Relaxed structures from a DFT study of the etch step *Al + *OH + HF(g) → *Al-F + H2O(g) (HF turning OH into H2O) on hydroxylated α-Al2O3(0001), with 15.3 bridging OH per nm²

They can include metastable forms and reference structures, such as a clean host or a free molecule. Learned potentials proposed many of the starting structures, and made any amorphous part.

A slab (Al49FH22O84), relaxed in r2SCAN+rVV10 with the first 35 atoms held:
156
Lattice="12.5758 0 0 -6.2879 10.891 0 0 0 22.5" pbc="T T F"
Al 0.001 0 6
Al 8.085 1.556 6
Al 3.594 3.112 6
Al -0.897 4.668 6
Al 7.187 6.224 6
Al 2.696 7.78 6
Al -1.796 9.335 6
O 11.002 0.59 6.137
O 1.299 1.069 6.137
O 3.871 1.453 6.137
O 6.511 2.146 6.137
O 9.383 2.625 6.137
O -0.621 3.009 6.137
O 2.019 3.702 6.137
O 4.892 4.181 6.137
O 7.464 4.565 6.137
O -2.472 5.258 6.137
O 0.401 5.737 6.137
O 2.972 6.121 6.137
O 5.612 6.814 6.137
O -4.091 7.293 6.137
O -1.519 7.677 6.137
O 1.121 8.369 6.137
O 3.994 8.848 6.137
O 6.565 9.233 6.137
O -3.37 9.925 6.137
O -0.498 10.404 6.137
O 2.074 10.789 6.137
Al 5.391 1.038 7.002
Al 0.899 2.594 7.002
Al 8.984 4.149 7.002
Al 4.492 5.705 7.002
Al 0.001 7.261 7.002
Al -4.491 8.817 7.002
Al 3.594 10.373 7.002
Al 2.696 0.52 7.281
Al 10.78 2.076 7.281
Al 6.289 3.63 7.28
Al 1.796 5.186 7.281
Al -2.693 6.742 7.281
Al 5.39 8.299 7.28
Al 0.898 9.854 7.281
O 4.274 0.065 8.279
O 6.788 0.559 8.275
O 9.6 0.932 8.281
O -0.218 1.621 8.282
O 2.297 2.116 8.277
O 5.106 2.489 8.277
O 7.869 3.177 8.28
O 10.382 3.671 8.277
O 0.615 4.045 8.279
O 3.377 4.734 8.281
O 5.89 5.228 8.277
O 8.7 5.6 8.277
O -1.114 6.288 8.28
O 1.399 6.781 8.277
O 4.208 7.159 8.281
O 6.969 7.846 8.283
O -3.093 8.338 8.277
O -0.283 8.712 8.278
O 2.481 9.4 8.28
O 4.994 9.895 8.28
O -4.777 10.267 8.282
Al 7.19 6.22 9.148
Al 2.693 7.778 9.149
Al 0 0.002 9.151
Al 8.084 1.554 9.152
Al 3.595 3.11 9.151
Al -0.897 4.666 9.154
Al -1.795 9.334 9.15
Al 5.388 1.039 9.609
Al 0.897 2.599 9.613
Al 8.982 4.146 9.612
Al 4.488 5.703 9.609
Al -0.003 7.26 9.612
Al -4.492 8.818 9.611
Al 3.589 10.38 9.611
O 8.352 0.117 10.455
O 11.19 0.468 10.482
O 1.118 0.965 10.461
O 3.871 1.68 10.46
O 6.694 2.033 10.464
O 9.197 2.516 10.464
O -0.623 3.233 10.464
O 2.205 3.594 10.468
O 4.707 4.077 10.464
O 7.461 4.788 10.461
O -2.288 5.145 10.466
O 0.216 5.632 10.468
O 2.976 6.351 10.466
O 5.795 6.699 10.466
O 8.297 7.186 10.464
O -1.523 7.9 10.461
O 1.307 8.256 10.461
O 3.814 8.756 10.474
O 6.561 9.456 10.478
O -3.188 9.814 10.466
O -0.688 10.298 10.461
Al 2.708 0.524 11.387
Al 10.779 2.076 11.397
Al 6.291 3.626 11.388
Al 1.8 5.19 11.393
Al -2.692 6.738 11.386
Al 5.391 8.286 11.359
Al 0.889 9.851 11.381
Al 0.001 0.038 11.722
Al 8.063 1.572 11.724
Al 3.574 3.138 11.723
Al -0.919 4.686 11.729
Al 7.166 6.234 11.72
Al 2.675 7.806 11.721
Al -1.822 9.355 11.722
O 9.607 1.089 12.546
O 6.933 0.443 12.604
H 4.836 0.595 12.646
O -0.419 1.551 12.617
O 2.451 2.006 12.606
O 5.115 2.658 12.564
O 7.66 3.096 12.622
O -2.054 3.557 12.603
O 0.625 4.215 12.568
O 3.174 4.66 12.627
O 6.035 5.115 12.606
O 8.706 5.767 12.563
O -1.324 6.21 12.626
O 1.554 6.674 12.609
O 4.226 7.362 12.573
O 6.784 7.776 12.614
O -2.954 8.224 12.602
H 7.575 8.346 12.607
O -0.284 8.873 12.561
O 2.253 9.323 12.616
H 2.95 9.995 12.64
O -4.749 10.447 12.566
O -2.212 10.88 12.623
H 0.324 2.177 12.655
H 8.42 3.701 12.65
H 3.932 5.268 12.657
H -0.574 6.829 12.65
O 5.238 9.785 12.741
H 5.859 9.31 13.315
H 2.834 1.728 13.441
H 6.411 4.835 13.444
H 1.932 6.397 13.447
H -2.582 7.949 13.442
H 7.299 0.176 13.451
H 9.779 1.18 13.488
H 5.291 2.89 13.475
H -1.722 3.264 13.454
H 0.791 4.448 13.481
H 8.885 5.99 13.476
H 4.357 7.659 13.474
H -0.099 9.114 13.468
H -4.592 10.711 13.473
H 4.542 10.436 13.962
F 4.175 10.765 14.8

A slab (Al49FH20O83), relaxed in r2SCAN+rVV10 with the first 35 atoms held:
153
Lattice="12.5758 0 0 -6.2879 10.891 0 0 0 22.5" pbc="T T F"
Al 0.001 0 6
Al 8.085 1.556 6
Al 3.594 3.112 6
Al -0.897 4.668 6
Al 7.187 6.224 6
Al 2.696 7.78 6
Al -1.796 9.335 6
O 11.002 0.59 6.137
O 1.299 1.069 6.137
O 3.871 1.453 6.137
O 6.511 2.146 6.137
O 9.383 2.625 6.137
O -0.621 3.009 6.137
O 2.019 3.702 6.137
O 4.892 4.181 6.137
O 7.464 4.565 6.137
O -2.472 5.258 6.137
O 0.401 5.737 6.137
O 2.972 6.121 6.137
O 5.612 6.814 6.137
O -4.091 7.293 6.137
O -1.519 7.677 6.137
O 1.121 8.369 6.137
O 3.994 8.848 6.137
O 6.565 9.233 6.137
O -3.37 9.925 6.137
O -0.498 10.404 6.137
O 2.074 10.789 6.137
Al 5.391 1.038 7.002
Al 0.899 2.594 7.002
Al 8.984 4.149 7.002
Al 4.492 5.705 7.002
Al 0.001 7.261 7.002
Al -4.491 8.817 7.002
Al 3.594 10.373 7.002
Al 2.695 0.519 7.279
Al 10.779 2.076 7.28
Al 6.29 3.631 7.281
Al 1.796 5.189 7.282
Al -2.693 6.742 7.281
Al 5.39 8.297 7.28
Al 0.899 9.854 7.281
O 4.272 0.067 8.283
O 6.788 0.559 8.278
O 9.598 0.932 8.278
O -0.216 1.621 8.277
O 2.297 2.117 8.28
O 5.105 2.488 8.279
O 7.87 3.175 8.28
O 10.385 3.67 8.279
O 0.614 4.045 8.28
O 3.376 4.735 8.28
O 5.891 5.226 8.277
O 8.701 5.598 8.278
O -1.115 6.292 8.281
O 1.399 6.784 8.278
O 4.21 7.157 8.28
O 6.971 7.842 8.28
O -3.093 8.34 8.278
O -0.284 8.715 8.278
O 2.481 9.4 8.282
O 4.993 9.892 8.275
O -4.776 10.268 8.275
Al 3.593 3.117 9.148
Al 6.287 10.889 9.136
Al 8.087 1.553 9.151
Al -0.897 4.671 9.16
Al 7.191 6.216 9.151
Al 2.696 7.777 9.158
Al -1.794 9.334 9.151
Al 5.388 1.041 9.61
Al 0.896 2.602 9.607
Al 8.988 4.146 9.614
Al 4.491 5.709 9.611
Al -0.002 7.266 9.617
Al -4.494 8.807 9.607
Al 3.587 10.368 9.612
O 8.358 0.12 10.463
O 11.185 0.47 10.462
O 1.105 0.963 10.46
O 3.862 1.685 10.464
O 6.695 2.032 10.467
O 9.202 2.516 10.47
O -0.616 3.221 10.47
O 2.199 3.597 10.475
O 4.71 4.074 10.459
O 7.465 4.78 10.461
O -2.28 5.135 10.469
O 0.212 5.635 10.463
O 2.976 6.354 10.46
O 5.803 6.694 10.469
O 8.303 7.178 10.462
O -1.526 7.91 10.463
O 1.306 8.267 10.467
O 3.816 8.746 10.475
O 6.565 9.445 10.46
O -3.204 9.819 10.468
O -0.695 10.305 10.468
Al 2.689 0.533 11.353
Al 10.79 2.069 11.391
Al 6.291 3.621 11.387
Al 1.799 5.22 11.4
Al -2.683 6.734 11.385
Al 5.402 8.279 11.397
Al 0.892 9.854 11.393
Al 8.069 1.572 11.723
Al 3.576 3.148 11.716
Al -0.892 4.677 11.742
Al 7.174 6.224 11.721
Al 2.685 7.814 11.736
Al -1.835 9.369 11.725
Al 6.255 10.877 11.69
F -4.783 10.515 12.536
O 4.016 0.009 12.606
O 6.934 0.45 12.606
H 4.762 0.632 12.646
O 9.613 1.091 12.567
O -0.422 1.48 12.634
O 2.373 2.039 12.597
O 5.099 2.644 12.567
O 7.663 3.09 12.628
O -2.01 3.536 12.621
H 8.409 3.713 12.648
O 0.647 4.344 12.636
O 3.185 4.665 12.611
O 6.043 5.098 12.606
H 3.934 5.283 12.65
O 8.717 5.751 12.561
O -1.326 6.214 12.611
O 1.535 6.706 12.579
O 4.227 7.32 12.57
O 6.787 7.745 12.631
O -2.979 8.238 12.592
O -0.298 8.9 12.573
O 2.271 9.334 12.632
O 5.186 9.752 12.62
H 0.419 1.952 12.662
H -0.565 6.817 12.654
H 7.581 8.303 12.667
H 3.008 9.968 12.655
H 1.063 3.519 12.894
H 7.308 0.169 13.444
H 2.684 1.676 13.433
H 6.424 4.819 13.441
H 1.755 6.347 13.441
H 9.778 1.352 13.473
H 5.258 2.9 13.475
H -1.614 3.281 13.459
H 8.905 5.973 13.472
H 4.386 7.557 13.483
H -2.631 7.985 13.451
H -0.122 9.128 13.485
H 5.587 9.494 13.454

A slab (Al49FH22O84), relaxed in r2SCAN+rVV10 with the first 35 atoms held:
156
Lattice="12.5758 0 0 -6.2879 10.891 0 0 0 22.5" pbc="T T F"
Al 0.001 0 6
Al 8.085 1.556 6
Al 3.594 3.112 6
Al -0.897 4.668 6
Al 7.187 6.224 6
Al 2.696 7.78 6
Al -1.796 9.335 6
O 11.002 0.59 6.137
O 1.299 1.069 6.137
O 3.871 1.453 6.137
O 6.511 2.146 6.137
O 9.383 2.625 6.137
O -0.621 3.009 6.137
O 2.019 3.702 6.137
O 4.892 4.181 6.137
O 7.464 4.565 6.137
O -2.472 5.258 6.137
O 0.401 5.737 6.137
O 2.972 6.121 6.137
O 5.612 6.814 6.137
O -4.091 7.293 6.137
O -1.519 7.677 6.137
O 1.121 8.369 6.137
O 3.994 8.848 6.137
O 6.565 9.233 6.137
O -3.37 9.925 6.137
O -0.498 10.404 6.137
O 2.074 10.789 6.137
Al 5.391 1.038 7.002
Al 0.899 2.594 7.002
Al 8.984 4.149 7.002
Al 4.492 5.705 7.002
Al 0.001 7.261 7.002
Al -4.491 8.817 7.002
Al 3.594 10.373 7.002
Al 2.694 0.52 7.28
Al 10.78 2.075 7.28
Al 6.288 3.631 7.282
Al 1.797 5.187 7.281
Al -2.695 6.742 7.281
Al 5.39 8.298 7.282
Al 0.9 9.854 7.28
O 4.275 0.065 8.281
O 6.788 0.558 8.279
O 9.597 0.933 8.278
O -0.217 1.622 8.278
O 2.298 2.115 8.277
O 5.105 2.487 8.281
O 7.868 3.177 8.28
O 10.381 3.671 8.277
O 0.614 4.045 8.278
O 3.378 4.733 8.28
O 5.891 5.226 8.279
O 8.699 5.601 8.279
O -1.114 6.289 8.28
O 1.399 6.783 8.278
O 4.209 7.156 8.279
O 6.971 7.844 8.281
O -3.092 8.34 8.279
O -0.283 8.713 8.279
O 2.479 9.4 8.28
O 4.992 9.894 8.277
O -4.773 10.267 8.28
Al -1.794 9.334 9.143
Al 12.575 -0.001 9.151
Al 8.087 1.554 9.151
Al 3.592 3.112 9.154
Al -0.899 4.666 9.151
Al 7.187 6.222 9.153
Al 2.698 7.777 9.152
Al 5.388 1.04 9.609
Al 0.894 2.598 9.608
Al 8.98 4.149 9.612
Al 4.49 5.704 9.614
Al 0.001 7.259 9.61
Al -4.494 8.818 9.614
Al 3.592 10.372 9.612
O 8.36 0.12 10.463
O 11.185 0.475 10.466
O 1.105 0.963 10.453
O 3.866 1.668 10.468
O 6.694 2.032 10.468
O 9.197 2.519 10.465
O -0.624 3.233 10.461
O 2.205 3.59 10.462
O 4.706 4.071 10.468
O 7.462 4.789 10.465
O -2.29 5.146 10.467
O 0.214 5.631 10.465
O 2.971 6.343 10.464
O 5.797 6.701 10.468
O 8.301 7.189 10.468
O -1.522 7.897 10.459
O 1.307 8.256 10.466
O 3.808 8.743 10.466
O 6.564 9.455 10.463
O -3.181 9.819 10.476
O -0.685 10.299 10.471
Al 2.672 0.527 11.371
Al 10.782 2.071 11.387
Al 6.29 3.628 11.392
Al 1.799 5.183 11.388
Al -2.696 6.737 11.391
Al 5.392 8.297 11.391
Al 0.909 9.852 11.386
Al 12.556 0.017 11.726
Al 8.065 1.577 11.723
Al 3.572 3.128 11.731
Al -0.921 4.686 11.723
Al 7.163 6.244 11.726
Al 2.676 7.797 11.724
Al -1.803 9.331 11.703
O 6.932 0.445 12.604
H 4.879 0.62 12.606
O 9.604 1.097 12.566
O -0.423 1.543 12.619
O 2.436 1.997 12.576
H 0.33 2.158 12.635
O 5.116 2.645 12.565
O 7.663 3.096 12.627
O -2.047 3.555 12.607
O 0.62 4.212 12.567
O 3.169 4.65 12.629
O 6.036 5.109 12.608
O 8.706 5.773 12.571
O -1.323 6.209 12.625
O 1.548 6.666 12.609
H -0.566 6.819 12.647
O 4.216 7.322 12.568
O 6.763 7.765 12.627
O -2.936 8.237 12.612
O -0.268 8.873 12.559
O 2.274 9.321 12.626
O 5.144 9.779 12.611
O -4.758 10.449 12.567
O -2.162 10.884 12.634
H 8.416 3.709 12.653
H 3.923 5.264 12.654
H 7.513 8.384 12.656
H 3.027 9.935 12.653
H 7.305 0.169 13.444
H -1.662 3.273 13.44
H 6.41 4.83 13.446
H 1.936 6.382 13.44
H 5.528 9.504 13.447
H 9.777 1.342 13.475
H 2.613 1.778 13.497
H 5.271 2.866 13.483
H 0.787 4.46 13.476
H 8.872 6.017 13.481
H 4.386 7.571 13.476
H -2.565 7.954 13.451
H -0.084 9.084 13.474
H -4.608 10.682 13.49
H 3.601 0.091 13.905
F 3.093 0.287 14.767

A slab (Al49FH22O84), relaxed in r2SCAN+rVV10 with the first 35 atoms held:
156
Lattice="12.5758 0 0 -6.2879 10.891 0 0 0 22.5" pbc="T T F"
Al 0.001 0 6
Al 8.085 1.556 6
Al 3.594 3.112 6
Al -0.897 4.668 6
Al 7.187 6.224 6
Al 2.696 7.78 6
Al -1.796 9.335 6
O 11.002 0.59 6.137
O 1.299 1.069 6.137
O 3.871 1.453 6.137
O 6.511 2.146 6.137
O 9.383 2.625 6.137
O -0.621 3.009 6.137
O 2.019 3.702 6.137
O 4.892 4.181 6.137
O 7.464 4.565 6.137
O -2.472 5.258 6.137
O 0.401 5.737 6.137
O 2.972 6.121 6.137
O 5.612 6.814 6.137
O -4.091 7.293 6.137
O -1.519 7.677 6.137
O 1.121 8.369 6.137
O 3.994 8.848 6.137
O 6.565 9.233 6.137
O -3.37 9.925 6.137
O -0.498 10.404 6.137
O 2.074 10.789 6.137
Al 5.391 1.038 7.002
Al 0.899 2.594 7.002
Al 8.984 4.149 7.002
Al 4.492 5.705 7.002
Al 0.001 7.261 7.002
Al -4.491 8.817 7.002
Al 3.594 10.373 7.002
Al 2.695 0.521 7.28
Al 10.78 2.075 7.28
Al 6.289 3.63 7.28
Al 1.797 5.187 7.282
Al -2.694 6.742 7.28
Al 5.39 8.298 7.281
Al 0.9 9.854 7.281
O 4.275 0.066 8.279
O 6.79 0.558 8.275
O 9.602 0.931 8.279
O -0.216 1.623 8.28
O 2.296 2.116 8.278
O 5.107 2.489 8.277
O 7.869 3.176 8.278
O 10.383 3.672 8.277
O 0.613 4.046 8.28
O 3.377 4.733 8.28
O 5.89 5.226 8.276
O 8.698 5.601 8.278
O -1.116 6.292 8.282
O 1.398 6.782 8.279
O 4.208 7.156 8.279
O 6.971 7.844 8.279
O -3.093 8.338 8.28
O -0.285 8.711 8.28
O 2.481 9.399 8.281
O 4.995 9.894 8.281
O -4.775 10.267 8.28
Al 0.002 0.004 9.15
Al 8.087 1.551 9.149
Al 7.184 6.221 9.146
Al -1.795 9.337 9.147
Al 3.595 3.11 9.155
Al -0.898 4.668 9.156
Al 2.696 7.777 9.153
Al 5.389 1.041 9.609
Al 0.897 2.599 9.612
Al 8.981 4.147 9.607
Al 4.484 5.702 9.612
Al -0.003 7.262 9.614
Al -4.49 8.817 9.607
Al 3.599 10.371 9.615
O 8.366 0.116 10.461
O 11.201 0.473 10.477
O 1.11 0.964 10.465
O 3.871 1.685 10.456
O 6.7 2.025 10.464
O 9.198 2.514 10.454
O -0.624 3.231 10.467
O 2.204 3.597 10.465
O 4.708 4.074 10.466
O 7.459 4.78 10.459
O -2.291 5.149 10.461
O 0.207 5.634 10.472
O 2.969 6.346 10.465
O 5.793 6.694 10.467
O 8.291 7.186 10.47
O -1.529 7.906 10.472
O 1.304 8.258 10.468
O 3.813 8.742 10.471
O 6.569 9.438 10.468
O -3.189 9.82 10.471
O -0.676 10.298 10.457
Al 2.705 0.55 11.394
Al 10.774 2.076 11.372
Al 6.291 3.608 11.387
Al 1.794 5.188 11.396
Al -2.703 6.742 11.374
Al 5.392 8.286 11.395
Al 0.907 9.852 11.389
Al 8.079 1.566 11.724
Al 3.578 3.144 11.733
Al -0.929 4.695 11.736
Al 7.147 6.202 11.713
Al 2.675 7.799 11.726
Al -1.803 9.376 11.708
Al -6.264 10.869 11.717
O 4.089 0.004 12.603
O 6.95 0.439 12.608
H 4.833 0.627 12.642
O 9.626 1.106 12.566
O -0.359 1.547 12.616
O 2.424 2.035 12.577
H 0.415 2.149 12.597
O 5.116 2.64 12.56
O 7.67 3.089 12.617
O 10.519 3.555 12.58
H 8.43 3.694 12.629
O 0.614 4.223 12.568
O 3.17 4.664 12.629
O 6.031 5.082 12.606
O 8.705 5.781 12.556
O -1.348 6.234 12.623
O 1.541 6.674 12.605
O 4.216 7.325 12.573
O 6.746 7.709 12.645
O -2.997 8.285 12.618
O -0.285 8.878 12.571
O 2.275 9.32 12.627
O 5.176 9.776 12.62
O -4.735 10.559 12.631
H 3.918 5.285 12.655
H -0.589 6.842 12.652
H 7.58 8.193 12.66
H 3.02 9.943 12.657
H -4.3 9.74 12.885
H 7.332 0.168 13.446
H 2.651 1.679 13.438
H 6.408 4.806 13.444
H 1.904 6.394 13.449
H 9.783 1.338 13.488
H 5.285 2.859 13.476
H -1.865 3.322 13.496
H 0.783 4.412 13.491
H 8.892 5.948 13.478
H 4.376 7.583 13.481
H -2.617 7.993 13.452
H -0.122 9.149 13.474
H 5.546 9.526 13.47
H -0.874 1.643 13.897
F 11.181 1.852 14.748

A slab (Al49FH22O84), relaxed in r2SCAN+rVV10 with the first 35 atoms held:
156
Lattice="12.5758 0 0 -6.2879 10.891 0 0 0 22.5" pbc="T T F"
Al 0.001 0 6
Al 8.085 1.556 6
Al 3.594 3.112 6
Al -0.897 4.668 6
Al 7.187 6.224 6
Al 2.696 7.78 6
Al -1.796 9.335 6
O 11.002 0.59 6.137
O 1.299 1.069 6.137
O 3.871 1.453 6.137
O 6.511 2.146 6.137
O 9.383 2.625 6.137
O -0.621 3.009 6.137
O 2.019 3.702 6.137
O 4.892 4.181 6.137
O 7.464 4.565 6.137
O -2.472 5.258 6.137
O 0.401 5.737 6.137
O 2.972 6.121 6.137
O 5.612 6.814 6.137
O -4.091 7.293 6.137
O -1.519 7.677 6.137
O 1.121 8.369 6.137
O 3.994 8.848 6.137
O 6.565 9.233 6.137
O -3.37 9.925 6.137
O -0.498 10.404 6.137
O 2.074 10.789 6.137
Al 5.391 1.038 7.002
Al 0.899 2.594 7.002
Al 8.984 4.149 7.002
Al 4.492 5.705 7.002
Al 0.001 7.261 7.002
Al -4.491 8.817 7.002
Al 3.594 10.373 7.002
Al 2.697 0.519 7.28
Al 10.779 2.076 7.28
Al 6.289 3.631 7.28
Al 1.797 5.187 7.282
Al -2.694 6.743 7.281
Al 5.39 8.298 7.281
Al 0.899 9.854 7.281
O 4.276 0.065 8.28
O 6.789 0.559 8.277
O 9.599 0.932 8.28
O -0.216 1.621 8.281
O 2.296 2.114 8.279
O 5.106 2.488 8.278
O 7.867 3.178 8.278
O 10.383 3.671 8.277
O 0.613 4.043 8.281
O 3.376 4.733 8.28
O 5.89 5.227 8.277
O 8.699 5.601 8.277
O -1.113 6.289 8.28
O 1.399 6.782 8.279
O 4.208 7.157 8.279
O 6.97 7.845 8.28
O -3.092 8.338 8.278
O -0.282 8.712 8.278
O 2.48 9.4 8.281
O 4.992 9.896 8.279
O -4.774 10.269 8.279
Al 0.002 0 9.143
Al 8.083 1.555 9.151
Al 3.595 3.11 9.151
Al -0.899 4.668 9.154
Al 7.186 6.222 9.151
Al 2.696 7.778 9.153
Al -1.793 9.333 9.151
Al 5.388 1.037 9.612
Al 0.897 2.596 9.609
Al 8.978 4.153 9.609
Al 4.488 5.706 9.612
Al -0.001 7.26 9.613
Al -4.49 8.815 9.61
Al 3.591 10.374 9.614
O 8.361 0.12 10.463
O 11.191 0.483 10.476
O 1.112 0.964 10.471
O 3.869 1.676 10.462
O 6.694 2.031 10.466
O 9.19 2.519 10.454
O -0.624 3.224 10.469
O 2.203 3.589 10.467
O 4.705 4.075 10.465
O 7.461 4.789 10.461
O -2.286 5.147 10.462
O 0.214 5.627 10.468
O 2.971 6.345 10.465
O 5.795 6.701 10.467
O 8.299 7.187 10.465
O -1.52 7.899 10.463
O 1.306 8.257 10.468
O 3.809 8.745 10.468
O 6.562 9.453 10.46
O -3.185 9.812 10.466
O -0.683 10.298 10.466
Al 2.706 0.516 11.387
Al 10.757 2.083 11.372
Al 6.29 3.627 11.387
Al 1.799 5.185 11.392
Al -2.692 6.739 11.388
Al 5.389 8.293 11.391
Al 0.901 9.853 11.391
Al 8.065 1.573 11.726
Al 3.574 3.133 11.722
Al -0.92 4.684 11.73
Al 7.164 6.242 11.722
Al 2.672 7.799 11.726
Al -1.815 9.353 11.723
Al 6.282 10.887 11.703
O 6.941 0.444 12.611
O 9.614 1.114 12.568
O -0.365 1.55 12.632
O 2.441 2 12.603
H 0.387 2.176 12.604
O 5.112 2.653 12.566
O 7.661 3.099 12.619
O 10.52 3.553 12.577
H 8.414 3.714 12.636
O 0.624 4.201 12.566
O 3.171 4.652 12.627
O 6.037 5.111 12.607
O 8.705 5.768 12.567
O -1.322 6.206 12.629
O 1.545 6.665 12.608
O 4.215 7.329 12.57
O 6.762 7.765 12.625
O -2.942 8.222 12.609
H 7.518 8.376 12.648
O -0.275 8.878 12.568
O 2.272 9.321 12.627
O 5.148 9.793 12.611
O -4.76 10.429 12.56
O -2.218 10.876 12.626
H 4.823 0.6 12.653
H 3.926 5.264 12.653
H -0.568 6.819 12.654
H 3.022 9.939 12.656
H 7.326 0.169 13.447
H 2.811 1.727 13.446
H 6.423 4.829 13.439
H 1.921 6.384 13.445
H -2.552 7.938 13.439
H 9.764 1.347 13.491
H 5.285 2.898 13.475
H -1.875 3.335 13.497
H 0.778 4.425 13.483
H 8.869 6.021 13.475
H 4.382 7.57 13.481
H -0.105 9.128 13.476
H 5.514 9.512 13.453
H -4.576 10.639 13.474
H -0.887 1.644 13.909
F 11.187 1.836 14.773

A slab (Al49FH20O83), relaxed in r2SCAN+rVV10 with the first 35 atoms held:
153
Lattice="12.5758 0 0 -6.2879 10.891 0 0 0 22.5" pbc="T T F"
Al 0.001 0 6
Al 8.085 1.556 6
Al 3.594 3.112 6
Al -0.897 4.668 6
Al 7.187 6.224 6
Al 2.696 7.78 6
Al -1.796 9.335 6
O 11.002 0.59 6.137
O 1.299 1.069 6.137
O 3.871 1.453 6.137
O 6.511 2.146 6.137
O 9.383 2.625 6.137
O -0.621 3.009 6.137
O 2.019 3.702 6.137
O 4.892 4.181 6.137
O 7.464 4.565 6.137
O -2.472 5.258 6.137
O 0.401 5.737 6.137
O 2.972 6.121 6.137
O 5.612 6.814 6.137
O -4.091 7.293 6.137
O -1.519 7.677 6.137
O 1.121 8.369 6.137
O 3.994 8.848 6.137
O 6.565 9.233 6.137
O -3.37 9.925 6.137
O -0.498 10.404 6.137
O 2.074 10.789 6.137
Al 5.391 1.038 7.002
Al 0.899 2.594 7.002
Al 8.984 4.149 7.002
Al 4.492 5.705 7.002
Al 0.001 7.261 7.002
Al -4.491 8.817 7.002
Al 3.594 10.373 7.002
Al 2.696 0.519 7.28
Al 10.78 2.076 7.279
Al 6.288 3.632 7.28
Al 1.797 5.188 7.282
Al -2.693 6.743 7.281
Al 5.39 8.297 7.281
Al 0.899 9.853 7.281
O 4.274 0.065 8.282
O 6.788 0.558 8.278
O 9.598 0.933 8.28
O -0.216 1.618 8.276
O 2.297 2.113 8.279
O 5.105 2.488 8.277
O 7.868 3.177 8.278
O 10.382 3.67 8.277
O 0.614 4.042 8.278
O 3.378 4.734 8.278
O 5.892 5.229 8.276
O 8.7 5.601 8.279
O -1.116 6.289 8.28
O 1.399 6.783 8.278
O 4.209 7.158 8.28
O 6.971 7.846 8.282
O -3.092 8.341 8.28
O -0.283 8.713 8.279
O 2.48 9.4 8.282
O 4.992 9.894 8.279
O -4.774 10.269 8.279
Al 8.082 1.555 9.146
Al 3.594 3.113 9.147
Al -6.285 10.89 9.139
Al -0.897 4.667 9.156
Al 7.188 6.223 9.151
Al 2.695 7.775 9.159
Al -1.792 9.333 9.155
Al 5.384 1.038 9.612
Al 0.899 2.596 9.61
Al 8.983 4.156 9.606
Al 4.489 5.71 9.612
Al -0.001 7.259 9.616
Al -4.488 8.816 9.613
Al 3.586 10.367 9.611
O 8.36 0.121 10.465
O 11.184 0.479 10.471
O 1.103 0.966 10.471
O 3.868 1.68 10.465
O 6.694 2.033 10.465
O 9.19 2.523 10.46
O -0.627 3.208 10.457
O 2.208 3.592 10.462
O 4.717 4.076 10.455
O 7.466 4.789 10.461
O -2.282 5.13 10.471
O 0.213 5.625 10.459
O 2.972 6.348 10.463
O 5.801 6.702 10.468
O 8.305 7.186 10.468
O -1.522 7.903 10.463
O 1.305 8.258 10.469
O 3.808 8.746 10.472
O 6.564 9.456 10.464
O -3.194 9.82 10.477
O -0.688 10.302 10.469
Al 2.692 0.536 11.395
Al 10.756 2.075 11.352
Al 6.297 3.632 11.383
Al 1.798 5.188 11.408
Al -2.677 6.73 11.387
Al 5.39 8.293 11.391
Al 0.896 9.849 11.391
Al 12.557 0.006 11.697
Al 8.055 1.571 11.718
Al 3.593 3.149 11.71
Al -0.883 4.666 11.733
Al 7.175 6.244 11.722
Al 2.669 7.792 11.738
Al -1.827 9.362 11.728
O 6.936 0.444 12.611
O 9.604 1.107 12.569
F -0.443 1.508 12.566
O 2.427 2.048 12.594
O 5.121 2.655 12.565
O 7.669 3.097 12.624
O -1.991 3.509 12.617
H 8.413 3.722 12.644
O 0.648 4.259 12.605
O 3.201 4.667 12.607
O 6.049 5.112 12.606
H 3.946 5.289 12.629
O 8.715 5.755 12.567
O -1.315 6.194 12.616
O 1.526 6.668 12.589
O 4.221 7.329 12.567
O 6.771 7.766 12.629
O -2.943 8.218 12.614
O -0.285 8.888 12.57
O 2.269 9.32 12.633
O 5.153 9.788 12.616
O -4.785 10.478 12.585
O -2.236 10.89 12.631
H 4.805 0.614 12.661
H 0.918 3.333 12.696
H -0.548 6.791 12.657
H 7.533 8.37 12.652
H 3.021 9.934 12.659
H 7.328 0.157 13.439
H 6.436 4.83 13.438
H 1.769 6.304 13.443
H -2.541 7.933 13.438
H 5.554 9.484 13.433
H 9.72 1.437 13.459
H 2.766 1.803 13.458
H 5.277 2.926 13.469
H -1.577 3.289 13.455
H 8.889 6.012 13.472
H 4.382 7.544 13.485
H -0.109 9.124 13.479
H -4.609 10.722 13.492
